Relaxed surfaces of HoTlSe2 (R-3m)

Miller indices refer to the conventional cell with roughly a = 4.1 Å, c = 22.9 Å. A slab's termination, or an adsorbate's site, needn't be the most stable one. Unless it was free, the lattice is the bulk crystal's, which may come from another functional.

A (0001) slab (4 Ho, 8 Se and 4 Tl atoms), relaxed in r2SCAN+rVV10:
16
Lattice="4.0605 0 0 0 7.0329 0 0 0 30.5816" pbc="T T F"
Tl 0 0.072 7.914
Se 0 2.351 9.826
Se 2.03 5.866 9.797
Ho 2.03 1.191 11.405
Ho 0 4.671 11.413
Se 2.03 3.534 13.012
Se 0 7.016 12.999
Tl 0 2.328 15.323
Tl 2.03 5.877 15.258
Se 2.03 1.189 17.582
Se 0 4.671 17.569
Ho 2.03 3.534 19.169
Ho 0 7.014 19.177
Se 0 2.34 20.784
Se 2.03 5.854 20.755
Tl 2.03 1.1 22.667

A (0001) slab (6 Ho, 12 Se and 6 Tl atoms), relaxed in r2SCAN+rVV10 with the first 10 atoms held:
24
Lattice="4.0605 0 0 0 7.0329 0 0 0 38.2024" pbc="T T F"
Tl 0 2.344 15.291
Tl 2.03 5.861 15.291
Se 2.03 1.172 17.521
Se 0 4.689 17.521
Ho 0 0 19.101
Ho 2.03 3.516 19.101
Se 0 2.344 20.681
Se 2.03 5.861 20.681
Tl 2.03 1.172 22.912
Tl 0 4.689 22.912
Tl 0 0.078 7.917
Se 0 2.348 9.828
Se 2.03 5.86 9.795
Ho 2.03 1.183 11.407
Ho 0 4.671 11.412
Se 2.03 3.531 13.006
Se 0 7.013 13.006
Se 0 0.02 25.196
Se 2.03 3.502 25.196
Ho 0 2.362 26.791
Ho 2.03 5.85 26.795
Se 2.03 1.172 28.407
Se 0 4.685 28.374
Tl 0 6.955 30.285
